Relaxed structures from a DFT study of CH3C(O)CHC(CH2)O adsorbed on Rh(111) precovered with 23.5 B per nm²

They can include metastable forms and reference structures, such as a clean host or a free molecule. Learned potentials proposed many of the starting structures, and made any amorphous part.

A slab (B37Rh100), relaxed in rev-vdW-DF2 with the first 50 atoms held:
137
Lattice="13.4753 0 0 -6.7377 11.67 0 0 0 22.5" pbc="T T F"
Rh 0 1.556 6
Rh 2.695 1.556 6
Rh 5.39 1.556 6
Rh 8.085 1.556 6
Rh 10.78 1.556 6
Rh -1.347 3.89 6
Rh 1.348 3.89 6
Rh 4.043 3.89 6
Rh 6.738 3.89 6
Rh 9.433 3.89 6
Rh -2.695 6.224 6
Rh 0 6.224 6
Rh 2.695 6.224 6
Rh 5.39 6.224 6
Rh 8.085 6.224 6
Rh -4.043 8.558 6
Rh -1.347 8.558 6
Rh 1.348 8.558 6
Rh 4.043 8.558 6
Rh 6.738 8.558 6
Rh -5.39 10.892 6
Rh -2.695 10.892 6
Rh 0 10.892 6
Rh 2.695 10.892 6
Rh 5.39 10.892 6
Rh 1.348 0.778 8.2
Rh 4.043 0.778 8.2
Rh 6.738 0.778 8.2
Rh 9.433 0.778 8.2
Rh 12.128 0.778 8.2
Rh 0 3.112 8.2
Rh 2.695 3.112 8.2
Rh 5.39 3.112 8.2
Rh 8.085 3.112 8.2
Rh 10.78 3.112 8.2
Rh -1.347 5.446 8.2
Rh 1.348 5.446 8.2
Rh 4.043 5.446 8.2
Rh 6.738 5.446 8.2
Rh 9.433 5.446 8.2
Rh -2.695 7.78 8.2
Rh 0 7.78 8.2
Rh 2.695 7.78 8.2
Rh 5.39 7.78 8.2
Rh 8.085 7.78 8.2
Rh -4.043 10.114 8.2
Rh -1.347 10.114 8.2
Rh 1.348 10.114 8.2
Rh 4.043 10.114 8.2
Rh 6.738 10.114 8.2
Rh 4.028 2.334 10.341
Rh 6.761 2.346 10.348
Rh 2.69 4.671 10.348
Rh -5.391 9.339 10.326
Rh 2.685 9.348 10.349
Rh -0.015 9.351 10.316
Rh 2.686 0.009 10.425
Rh 5.369 0.008 10.364
Rh 10.774 0.005 10.402
Rh -1.346 2.344 10.395
Rh 1.343 2.328 10.367
Rh 9.434 2.331 10.375
Rh -2.691 4.678 10.386
Rh -0.008 4.687 10.421
Rh 5.397 4.675 10.361
Rh 8.089 4.675 10.377
Rh -1.357 6.993 10.39
Rh 1.337 6.994 10.367
Rh 4.043 6.994 10.38
Rh 6.73 6.998 10.366
Rh 9.424 6.986 10.378
Rh 5.384 9.334 10.353
Rh -2.704 9.357 10.357
Rh 1.341 11.668 10.382
Rh 6.722 11.666 10.368
Rh 0.002 1.49 12.54
Rh 5.384 1.64 12.487
Rh 4.056 3.922 12.489
Rh -4.008 8.507 12.546
Rh -1.341 8.571 12.531
Rh 1.381 8.566 12.535
Rh 8.078 1.59 12.625
Rh 9.382 3.84 12.59
Rh 8.106 6.196 12.616
Rh 4.045 8.536 12.562
Rh 6.758 8.526 12.589
Rh -5.44 10.82 12.607
Rh -0.1 10.968 12.647
Rh 10.778 1.572 12.654
Rh 1.393 3.824 12.666
Rh 6.745 3.901 12.688
Rh 2.762 6.237 12.683
Rh 5.411 10.836 12.729
Rh -1.304 3.811 12.756
Rh 0.058 6.181 12.843
Rh 5.401 6.223 12.766
Rh 2.697 1.492 12.891
Rh -2.633 6.243 12.923
Rh 2.698 10.938 12.851
Rh -2.768 10.85 12.969
B 0.003 9.311 13.888
B 10.723 4.435 13.964
B 5.033 0.431 14.142
B 2.646 4.702 14.188
B -5.213 9.121 14.165
B 6.98 0.602 14.313
B 11.913 0.685 14.315
B 9.324 5.304 14.267
B -1.089 7.343 14.295
B 2.264 7.694 14.295
B 5.669 7.896 14.342
B -2.578 8.082 14.267
B 3.027 9.347 14.303
B 1.399 0.485 14.388
B 4.312 2.194 14.366
B -0.076 3.231 14.398
B 0.596 4.733 14.408
B 5.827 4.891 14.442
B 4.823 9.264 14.415
B 1.118 10.672 14.373
B 8.635 0.62 14.486
B 10.234 0.675 14.536
B 1.584 6.095 14.478
B 7.444 7.703 14.528
B -3.475 9.426 14.481
B -4.495 10.742 14.501
B 4.22 10.783 14.482
B 2.76 2.921 14.642
B 5.727 3.261 14.578
B 4.124 3.945 14.645
B -0.138 1.464 14.707
B 0.542 7.577 14.711
B 1.327 2.172 14.764
B 8.028 6.114 14.777
B 6.363 6.438 14.767
B 5.824 1.651 14.912
B 1.393 9.066 14.862

A slab (B37Rh100), relaxed in rev-vdW-DF2 with the first 50 atoms held:
137
Lattice="13.4753 0 0 -6.7377 11.67 0 0 0 22.5" pbc="T T F"
Rh 0 1.556 6
Rh 2.695 1.556 6
Rh 5.39 1.556 6
Rh 8.085 1.556 6
Rh 10.78 1.556 6
Rh -1.347 3.89 6
Rh 1.348 3.89 6
Rh 4.043 3.89 6
Rh 6.738 3.89 6
Rh 9.433 3.89 6
Rh -2.695 6.224 6
Rh 0 6.224 6
Rh 2.695 6.224 6
Rh 5.39 6.224 6
Rh 8.085 6.224 6
Rh -4.043 8.558 6
Rh -1.347 8.558 6
Rh 1.348 8.558 6
Rh 4.043 8.558 6
Rh 6.738 8.558 6
Rh -5.39 10.892 6
Rh -2.695 10.892 6
Rh 0 10.892 6
Rh 2.695 10.892 6
Rh 5.39 10.892 6
Rh 1.348 0.778 8.2
Rh 4.043 0.778 8.2
Rh 6.738 0.778 8.2
Rh 9.433 0.778 8.2
Rh 12.128 0.778 8.2
Rh 0 3.112 8.2
Rh 2.695 3.112 8.2
Rh 5.39 3.112 8.2
Rh 8.085 3.112 8.2
Rh 10.78 3.112 8.2
Rh -1.347 5.446 8.2
Rh 1.348 5.446 8.2
Rh 4.043 5.446 8.2
Rh 6.738 5.446 8.2
Rh 9.433 5.446 8.2
Rh -2.695 7.78 8.2
Rh 0 7.78 8.2
Rh 2.695 7.78 8.2
Rh 5.39 7.78 8.2
Rh 8.085 7.78 8.2
Rh -4.043 10.114 8.2
Rh -1.347 10.114 8.2
Rh 1.348 10.114 8.2
Rh 4.043 10.114 8.2
Rh 6.738 10.114 8.2
Rh 6.752 2.347 10.347
Rh -5.381 9.335 10.334
Rh 0 9.342 10.336
Rh 6.729 11.642 10.346
Rh 2.692 0.007 10.43
Rh 5.377 0.005 10.357
Rh 8.088 0.003 10.369
Rh 10.78 0.007 10.398
Rh -1.341 2.336 10.369
Rh 1.346 2.336 10.38
Rh 4.029 2.341 10.358
Rh 9.433 2.34 10.371
Rh -0.001 4.668 10.385
Rh 2.687 4.666 10.361
Rh 5.386 4.667 10.374
Rh 8.078 4.672 10.378
Rh 10.773 4.671 10.367
Rh -1.361 7.009 10.373
Rh 1.337 7.005 10.367
Rh 4.044 6.999 10.367
Rh 6.727 6.997 10.361
Rh 9.431 6.99 10.383
Rh -2.672 9.343 10.396
Rh 2.695 9.342 10.358
Rh 5.388 9.334 10.352
Rh 0.001 1.481 12.519
Rh 5.388 1.576 12.506
Rh 4.038 3.913 12.543
Rh 8.082 1.619 12.606
Rh 10.77 1.586 12.642
Rh 9.396 3.857 12.604
Rh 0.031 6.187 12.57
Rh 8.063 6.208 12.601
Rh 2.716 6.263 12.596
Rh -4.035 8.527 12.552
Rh 3.992 8.533 12.565
Rh 6.726 8.531 12.589
Rh 1.379 8.568 12.596
Rh -5.457 10.831 12.628
Rh -0.05 10.983 12.565
Rh -1.351 3.854 12.728
Rh 6.732 3.898 12.681
Rh -1.334 8.563 12.734
Rh 5.39 10.846 12.715
Rh 5.356 6.231 12.754
Rh -2.721 6.256 12.803
Rh 2.685 10.962 12.815
Rh 1.363 3.846 12.883
Rh -2.761 10.823 12.887
Rh 2.705 1.517 12.964
B -0.151 2.929 14.014
B -0.005 9.526 13.998
B 4.328 0.666 14.116
B 10.668 4.505 14.111
B -5.262 9.137 14.146
B 2.823 4.87 14.195
B 1.358 5.673 14.215
B 6.987 0.687 14.267
B 11.913 0.662 14.324
B 9.183 5.242 14.26
B -1.338 5.32 14.284
B 5.574 7.904 14.321
B 2.911 9.402 14.274
B 1.408 0.507 14.449
B 5.818 4.886 14.447
B 4.673 9.238 14.433
B 1.11 10.766 14.365
B 8.646 0.665 14.464
B 10.243 0.707 14.53
B 4.205 2.328 14.48
B 5.677 3.233 14.492
B -1.41 7.094 14.503
B 7.369 7.728 14.53
B 0.235 7.861 14.454
B -2.609 8.161 14.459
B -3.541 9.451 14.5
B -4.504 10.777 14.529
B 4.196 10.802 14.455
B -0.102 1.354 14.742
B 1.291 2.264 14.734
B 2.667 3.137 14.727
B 4.144 4.02 14.746
B 5.673 1.552 14.768
B 7.934 6.126 14.762
B 6.279 6.459 14.755
B 1.367 9.081 14.833
B -0.036 6.242 14.861

A slab (B37Rh100), relaxed in rev-vdW-DF2 with the first 50 atoms held:
137
Lattice="13.4753 0 0 -6.7377 11.67 0 0 0 22.5" pbc="T T F"
Rh 0 1.556 6
Rh 2.695 1.556 6
Rh 5.39 1.556 6
Rh 8.085 1.556 6
Rh 10.78 1.556 6
Rh -1.347 3.89 6
Rh 1.348 3.89 6
Rh 4.043 3.89 6
Rh 6.738 3.89 6
Rh 9.433 3.89 6
Rh -2.695 6.224 6
Rh 0 6.224 6
Rh 2.695 6.224 6
Rh 5.39 6.224 6
Rh 8.085 6.224 6
Rh -4.043 8.558 6
Rh -1.347 8.558 6
Rh 1.348 8.558 6
Rh 4.043 8.558 6
Rh 6.738 8.558 6
Rh -5.39 10.892 6
Rh -2.695 10.892 6
Rh 0 10.892 6
Rh 2.695 10.892 6
Rh 5.39 10.892 6
Rh 1.348 0.778 8.2
Rh 4.043 0.778 8.2
Rh 6.738 0.778 8.2
Rh 9.433 0.778 8.2
Rh 12.128 0.778 8.2
Rh 0 3.112 8.2
Rh 2.695 3.112 8.2
Rh 5.39 3.112 8.2
Rh 8.085 3.112 8.2
Rh 10.78 3.112 8.2
Rh -1.347 5.446 8.2
Rh 1.348 5.446 8.2
Rh 4.043 5.446 8.2
Rh 6.738 5.446 8.2
Rh 9.433 5.446 8.2
Rh -2.695 7.78 8.2
Rh 0 7.78 8.2
Rh 2.695 7.78 8.2
Rh 5.39 7.78 8.2
Rh 8.085 7.78 8.2
Rh -4.043 10.114 8.2
Rh -1.347 10.114 8.2
Rh 1.348 10.114 8.2
Rh 4.043 10.114 8.2
Rh 6.738 10.114 8.2
Rh 1.346 6.993 10.346
Rh -0.035 9.334 10.329
Rh 8.082 9.338 10.349
Rh 2.706 9.358 10.332
Rh 2.695 0.006 10.382
Rh 5.376 0.007 10.36
Rh 10.775 0.003 10.396
Rh 13.47 0.003 10.37
Rh 1.346 2.334 10.381
Rh 4.025 2.326 10.358
Rh 6.735 2.343 10.36
Rh 9.432 2.333 10.357
Rh 12.125 2.334 10.368
Rh 0.001 4.685 10.404
Rh 2.694 4.656 10.359
Rh 5.391 4.681 10.362
Rh 8.086 4.673 10.361
Rh 10.776 4.663 10.365
Rh -4.035 6.994 10.371
Rh -1.355 6.992 10.446
Rh 4.039 7.001 10.376
Rh 6.747 7.006 10.359
Rh -2.695 9.319 10.422
Rh 5.384 9.338 10.354
Rh 1.343 11.668 10.389
Rh -0.002 1.524 12.537
Rh 5.4 1.57 12.528
Rh 4.057 3.909 12.521
Rh 1.34 8.635 12.46
Rh 6.67 8.564 12.528
Rh 8.08 1.606 12.601
Rh 10.769 1.575 12.635
Rh -1.289 3.824 12.644
Rh 9.378 3.838 12.583
Rh 2.727 6.234 12.638
Rh 8.027 6.178 12.579
Rh 4.032 8.526 12.639
Rh -5.421 10.885 12.607
Rh -0.074 10.949 12.618
Rh 1.37 3.881 12.741
Rh 6.727 3.907 12.659
Rh -2.654 6.163 12.717
Rh 5.372 6.232 12.652
Rh -4.063 8.502 12.731
Rh -1.357 8.545 12.687
Rh -2.679 10.891 12.681
Rh 5.407 10.889 12.697
Rh 0.007 6.255 12.812
Rh 2.69 10.93 12.934
Rh 2.688 1.556 12.999
B 10.832 4.335 13.965
B 9.445 6.91 14.061
B 2.449 7.859 14.113
B -0.013 9.386 14.077
B -3.981 9.988 14.052
B 6.935 0.797 14.262
B 11.898 0.764 14.316
B 2.478 4.941 14.31
B 0.63 7.834 14.318
B 5.155 9.314 14.302
B 1.184 0.684 14.411
B 4.294 0.819 14.439
B 4.203 2.541 14.425
B -0.195 3.467 14.439
B 0.547 4.934 14.423
B 5.684 5.103 14.431
B 9.531 5.139 14.447
B 1.493 6.362 14.421
B 7.842 9.286 14.361
B 0.964 10.867 14.429
B 8.614 0.708 14.484
B 10.217 0.686 14.533
B 5.652 3.45 14.471
B 7.896 7.579 14.495
B 3.334 9.386 14.451
B 4.332 10.827 14.499
B -3.728 11.558 14.573
B -0.256 1.72 14.713
B 1.246 2.398 14.731
B 2.656 3.228 14.725
B 4.046 4.25 14.662
B 6.582 6.502 14.724
B 6.377 8.257 14.696
B 1.599 9.31 14.696
B 5.661 1.763 14.76
B 8.226 5.991 14.865
B -5.195 10.799 14.881

A slab (B37Rh100), relaxed in rev-vdW-DF2 with the first 50 atoms held:
137
Lattice="13.4753 0 0 -6.7377 11.67 0 0 0 22.5" pbc="T T F"
Rh 0 1.556 6
Rh 2.695 1.556 6
Rh 5.39 1.556 6
Rh 8.085 1.556 6
Rh 10.78 1.556 6
Rh -1.347 3.89 6
Rh 1.348 3.89 6
Rh 4.043 3.89 6
Rh 6.738 3.89 6
Rh 9.433 3.89 6
Rh -2.695 6.224 6
Rh 0 6.224 6
Rh 2.695 6.224 6
Rh 5.39 6.224 6
Rh 8.085 6.224 6
Rh -4.043 8.558 6
Rh -1.347 8.558 6
Rh 1.348 8.558 6
Rh 4.043 8.558 6
Rh 6.738 8.558 6
Rh -5.39 10.892 6
Rh -2.695 10.892 6
Rh 0 10.892 6
Rh 2.695 10.892 6
Rh 5.39 10.892 6
Rh 1.348 0.778 8.2
Rh 4.043 0.778 8.2
Rh 6.738 0.778 8.2
Rh 9.433 0.778 8.2
Rh 12.128 0.778 8.2
Rh 0 3.112 8.2
Rh 2.695 3.112 8.2
Rh 5.39 3.112 8.2
Rh 8.085 3.112 8.2
Rh 10.78 3.112 8.2
Rh -1.347 5.446 8.2
Rh 1.348 5.446 8.2
Rh 4.043 5.446 8.2
Rh 6.738 5.446 8.2
Rh 9.433 5.446 8.2
Rh -2.695 7.78 8.2
Rh 0 7.78 8.2
Rh 2.695 7.78 8.2
Rh 5.39 7.78 8.2
Rh 8.085 7.78 8.2
Rh -4.043 10.114 8.2
Rh -1.347 10.114 8.2
Rh 1.348 10.114 8.2
Rh 4.043 10.114 8.2
Rh 6.738 10.114 8.2
Rh -5.384 9.349 10.35
Rh -0.002 9.329 10.321
Rh 0.001 0 10.384
Rh 2.693 0.007 10.405
Rh 5.388 0.01 10.357
Rh 10.775 0.005 10.394
Rh 1.345 2.342 10.396
Rh 4.021 2.328 10.362
Rh 6.744 2.332 10.378
Rh 9.407 2.333 10.397
Rh 12.124 2.331 10.367
Rh -0.002 4.671 10.391
Rh 2.675 4.668 10.355
Rh 5.38 4.669 10.363
Rh 8.079 4.671 10.385
Rh 10.768 4.665 10.352
Rh -1.363 7.001 10.356
Rh 1.334 6.995 10.36
Rh 4.042 7.001 10.361
Rh 6.723 7.008 10.36
Rh 9.413 7 10.365
Rh -2.703 9.342 10.353
Rh 2.689 9.339 10.364
Rh 5.39 9.341 10.355
Rh 1.343 11.665 10.399
Rh 4.018 3.9 12.548
Rh -1.335 8.527 12.53
Rh -0.042 1.534 12.55
Rh 5.412 1.558 12.631
Rh 10.745 1.6 12.642
Rh -1.371 3.871 12.614
Rh 6.773 3.934 12.63
Rh 9.428 3.886 12.649
Rh -2.725 6.248 12.602
Rh -0.026 6.211 12.614
Rh 2.734 6.233 12.591
Rh 8.084 6.241 12.602
Rh 1.388 8.502 12.573
Rh 4.006 8.539 12.568
Rh -4.001 8.561 12.622
Rh 6.754 8.553 12.587
Rh -0.024 10.846 12.602
Rh 8.06 1.591 12.704
Rh 5.369 6.255 12.731
Rh -5.442 10.852 12.668
Rh -2.632 10.895 12.653
Rh 5.402 10.866 12.711
Rh 2.68 10.936 12.811
Rh 2.654 1.469 12.927
Rh 1.317 3.867 12.884
B 5.519 3.217 14.05
B -2.592 4.75 14.096
B 2.766 4.822 14.217
B 9.339 5.371 14.211
B 1.392 5.852 14.225
B 0.1 9.078 14.166
B 11.789 0.736 14.344
B 4.164 2.172 14.314
B 5.642 7.889 14.307
B -5.21 9.171 14.282
B 4.852 9.307 14.334
B 3.098 9.469 14.327
B 6.757 0.376 14.356
B 1.285 0.516 14.391
B -0.204 3.2 14.376
B 5.712 4.863 14.401
B -2.363 8.528 14.432
B -3.464 9.722 14.434
B 1.118 10.48 14.373
B 4.221 10.85 14.438
B 5.088 0.492 14.494
B 10.044 0.692 14.452
B 7.416 7.731 14.528
B -3.241 11.587 14.535
B 8.421 0.496 14.552
B 2.654 3.049 14.624
B -0.963 7.731 14.637
B -0.214 1.443 14.731
B 1.224 2.254 14.651
B -0.988 4.641 14.691
B 6.352 6.404 14.705
B 4.138 3.892 14.775
B -0.238 6.159 14.829
B 8.042 6.154 14.756
B 0.729 7.525 14.847
B -4.733 10.746 14.804
B 1.672 8.872 14.879

A slab (B37C5H6O2Rh100), relaxed in rev-vdW-DF2 with the first 50 atoms held:
150
Lattice="13.4753 0 0 -6.7377 11.67 0 0 0 25" pbc="T T F"
Rh 0 1.556 6
Rh 2.695 1.556 6
Rh 5.39 1.556 6
Rh 8.085 1.556 6
Rh 10.78 1.556 6
Rh -1.347 3.89 6
Rh 1.348 3.89 6
Rh 4.043 3.89 6
Rh 6.738 3.89 6
Rh 9.433 3.89 6
Rh -2.695 6.224 6
Rh 0 6.224 6
Rh 2.695 6.224 6
Rh 5.39 6.224 6
Rh 8.085 6.224 6
Rh -4.043 8.558 6
Rh -1.347 8.558 6
Rh 1.348 8.558 6
Rh 4.043 8.558 6
Rh 6.738 8.558 6
Rh -5.39 10.892 6
Rh -2.695 10.892 6
Rh 0 10.892 6
Rh 2.695 10.892 6
Rh 5.39 10.892 6
Rh 1.348 0.778 8.2
Rh 4.043 0.778 8.2
Rh 6.738 0.778 8.2
Rh 9.433 0.778 8.2
Rh 12.128 0.778 8.2
Rh 0 3.112 8.2
Rh 2.695 3.112 8.2
Rh 5.39 3.112 8.2
Rh 8.085 3.112 8.2
Rh 10.78 3.112 8.2
Rh -1.347 5.446 8.2
Rh 1.348 5.446 8.2
Rh 4.043 5.446 8.2
Rh 6.738 5.446 8.2
Rh 9.433 5.446 8.2
Rh -2.695 7.78 8.2
Rh 0 7.78 8.2
Rh 2.695 7.78 8.2
Rh 5.39 7.78 8.2
Rh 8.085 7.78 8.2
Rh -4.043 10.114 8.2
Rh -1.347 10.114 8.2
Rh 1.348 10.114 8.2
Rh 4.043 10.114 8.2
Rh 6.738 10.114 8.2
Rh 8.079 0.026 10.344
Rh 1.364 7.013 10.348
Rh 2.689 9.329 10.338
Rh 8.089 9.321 10.333
Rh 6.724 11.634 10.341
Rh 5.371 0 10.377
Rh 1.326 2.337 10.359
Rh 9.444 2.348 10.378
Rh 12.11 2.322 10.374
Rh 4.028 2.35 10.37
Rh 6.745 2.368 10.385
Rh -2.7 4.674 10.395
Rh 0.006 4.675 10.359
Rh 2.689 4.668 10.372
Rh 5.391 4.672 10.392
Rh 8.077 4.67 10.396
Rh -4.035 6.991 10.366
Rh -1.35 7.009 10.38
Rh 4.042 7.005 10.365
Rh 6.746 6.992 10.351
Rh -2.675 9.346 10.392
Rh 5.374 9.338 10.354
Rh -0.001 9.35 10.352
Rh -4.047 11.66 10.407
Rh 4.042 11.668 10.382
Rh -0.035 1.471 12.485
Rh -3.996 8.509 12.532
Rh 5.319 1.552 12.575
Rh 8.091 1.594 12.584
Rh 4.086 3.875 12.601
Rh 0.106 6.181 12.551
Rh 2.754 6.236 12.615
Rh 5.376 6.239 12.624
Rh 1.378 8.537 12.6
Rh 4.014 8.534 12.625
Rh 6.689 8.568 12.565
Rh -5.461 10.809 12.63
Rh 2.66 10.883 12.604
Rh -0.052 11.017 12.596
Rh 2.628 1.457 12.728
Rh -1.314 3.859 12.736
Rh 9.48 3.893 12.663
Rh 8.223 6.247 12.665
Rh 1.393 3.824 12.84
Rh -2.617 6.249 12.771
Rh -1.322 8.574 12.771
Rh 5.349 10.879 12.781
Rh 10.732 1.602 12.859
Rh -2.759 10.836 12.98
Rh 6.774 3.883 13.174
B -0.07 2.914 14.015
B -1.192 5.388 14.028
B -0.02 9.569 14.011
B 4.047 0.824 14.142
B 6.956 5.806 14.144
B 8.146 8.987 14.099
B 10.796 3.337 14.199
B 2.871 4.756 14.197
B 1.42 5.596 14.24
B 9.11 0.461 14.255
B 6.394 2.007 14.33
B 8.51 4.665 14.264
B 2.848 9.461 14.263
B 1.199 10.745 14.323
B 1.461 0.436 14.41
B 7.39 0.704 14.361
B 12.027 0.671 14.412
B 7.187 7.558 14.353
B -2.635 8.063 14.448
B 4.572 9.57 14.45
B 2.909 2.897 14.525
B 5.358 5.082 14.489
B 0.175 7.912 14.466
B 5.419 8.21 14.461
B -3.634 9.305 14.547
B -4.461 10.706 14.536
B 3.946 11.135 14.464
B 1.431 2.213 14.556
B -1.43 6.999 14.565
B 0.03 1.343 14.73
B 4.65 2.237 14.74
B 0.05 6.274 14.826
B 1.34 9.09 14.84
B 4.188 3.899 14.864
B 5.773 6.68 14.88
B 10.468 1.038 15.069
B 5.869 3.423 15.252
O 10.91 3.368 15.545
O 8.618 4.654 15.636
C 10.351 2.19 16.219
C 8.149 3.528 16.34
C 8.927 2.467 16.605
C 6.682 3.619 16.636
H 6.451 4.595 17.096
H 8.45 1.663 17.173
H 12.25 1.73 17.164
H 6.397 2.828 17.346
C 11.207 1.917 17.454
H 10.829 1.03 17.982
H 11.166 2.778 18.138

A slab (B37C5H6O2Rh100), relaxed in rev-vdW-DF2 with the first 50 atoms held:
150
Lattice="13.4753 0 0 -6.7377 11.67 0 0 0 25" pbc="T T F"
Rh 0 1.556 6
Rh 2.695 1.556 6
Rh 5.39 1.556 6
Rh 8.085 1.556 6
Rh 10.78 1.556 6
Rh -1.347 3.89 6
Rh 1.348 3.89 6
Rh 4.043 3.89 6
Rh 6.738 3.89 6
Rh 9.433 3.89 6
Rh -2.695 6.224 6
Rh 0 6.224 6
Rh 2.695 6.224 6
Rh 5.39 6.224 6
Rh 8.085 6.224 6
Rh -4.043 8.558 6
Rh -1.347 8.558 6
Rh 1.348 8.558 6
Rh 4.043 8.558 6
Rh 6.738 8.558 6
Rh -5.39 10.892 6
Rh -2.695 10.892 6
Rh 0 10.892 6
Rh 2.695 10.892 6
Rh 5.39 10.892 6
Rh 1.348 0.778 8.2
Rh 4.043 0.778 8.2
Rh 6.738 0.778 8.2
Rh 9.433 0.778 8.2
Rh 12.128 0.778 8.2
Rh 0 3.112 8.2
Rh 2.695 3.112 8.2
Rh 5.39 3.112 8.2
Rh 8.085 3.112 8.2
Rh 10.78 3.112 8.2
Rh -1.347 5.446 8.2
Rh 1.348 5.446 8.2
Rh 4.043 5.446 8.2
Rh 6.738 5.446 8.2
Rh 9.433 5.446 8.2
Rh -2.695 7.78 8.2
Rh 0 7.78 8.2
Rh 2.695 7.78 8.2
Rh 5.39 7.78 8.2
Rh 8.085 7.78 8.2
Rh -4.043 10.114 8.2
Rh -1.347 10.114 8.2
Rh 1.348 10.114 8.2
Rh 4.043 10.114 8.2
Rh 6.738 10.114 8.2
Rh 6.761 2.339 10.296
Rh 9.449 2.338 10.343
Rh -2.684 4.661 10.349
Rh 5.389 9.326 10.332
Rh -6.725 11.661 10.345
Rh 2.697 0.001 10.422
Rh 10.78 0.006 10.369
Rh -1.335 2.326 10.357
Rh 1.365 2.34 10.376
Rh 4.034 2.341 10.362
Rh 0.004 4.667 10.405
Rh 2.683 4.667 10.389
Rh 5.376 4.667 10.384
Rh 8.079 4.674 10.356
Rh -1.343 6.997 10.398
Rh 1.334 6.993 10.394
Rh 4.018 6.989 10.42
Rh 6.705 7.005 10.378
Rh 9.419 6.994 10.364
Rh -2.695 9.348 10.363
Rh 0.007 9.334 10.358
Rh 2.697 9.345 10.368
Rh 8.074 9.323 10.377
Rh -1.344 11.655 10.373
Rh 1.356 11.664 10.379
Rh 5.43 1.595 12.446
Rh 0.033 1.545 12.516
Rh 8.093 1.655 12.524
Rh 4.037 8.586 12.547
Rh 10.773 1.592 12.636
Rh -1.37 3.862 12.601
Rh 4.057 3.929 12.624
Rh 6.743 3.885 12.6
Rh 9.425 3.867 12.598
Rh -2.77 6.196 12.649
Rh 8.075 6.189 12.589
Rh -3.991 8.531 12.569
Rh -1.394 8.591 12.592
Rh 5.439 10.97 12.558
Rh 5.361 6.206 12.749
Rh 1.391 8.61 12.658
Rh -5.389 10.861 12.663
Rh 0 10.97 12.721
Rh 2.682 6.311 12.768
Rh 6.787 8.538 12.786
Rh 2.76 1.529 12.912
Rh 1.364 3.849 12.859
Rh -0.071 6.258 12.871
Rh -2.695 10.887 12.898
Rh 2.698 10.963 12.864
B -0.092 9.32 13.929
B 5.418 9.482 13.946
B -1.614 7.104 14.015
B 4.47 0.772 14.086
B 12.042 0.645 14.248
B -0.176 2.979 14.239
B 10.783 4.624 14.153
B 2.843 4.832 14.235
B 9.259 5.313 14.219
B 1.317 7.318 14.249
B 7.156 0.889 14.311
B 8.869 0.977 14.346
B 6.51 4.988 14.346
B 1.282 5.454 14.293
B -4.913 9.16 14.314
B 5.193 7.762 14.418
B -3.172 9.449 14.442
B 2.547 9.415 14.403
B 4.274 10.655 14.396
B 1.251 11.101 14.436
B 1.533 0.458 14.476
B 4.321 2.422 14.486
B 7.879 7.69 14.471
B -4.282 10.784 14.496
B 10.408 0.597 14.557
B 1.343 2.203 14.612
B 6.419 6.692 14.578
B 0.009 1.274 14.731
B 5.846 1.791 14.674
B 2.709 3.046 14.671
B 5.658 3.532 14.654
B -1.17 4.253 14.728
B 7.907 6.025 14.822
B 4.101 8.949 14.836
B 4.062 4.011 14.912
B -0.134 5.505 15.179
O -1.709 7.416 15.442
B -2.005 8.867 15.497
C 0.26 9.188 15.472
O 1.528 10.059 15.456
C 0.764 7.769 15.719
C -0.358 6.784 16.092
H -1.064 10.759 16.179
C -0.899 9.68 16.318
H 1.52 7.759 16.525
H -0.799 9.462 17.392
C -0.672 6.552 17.547
H -1.551 5.9 17.646
H 0.188 6.027 17.992
H -0.836 7.476 18.12
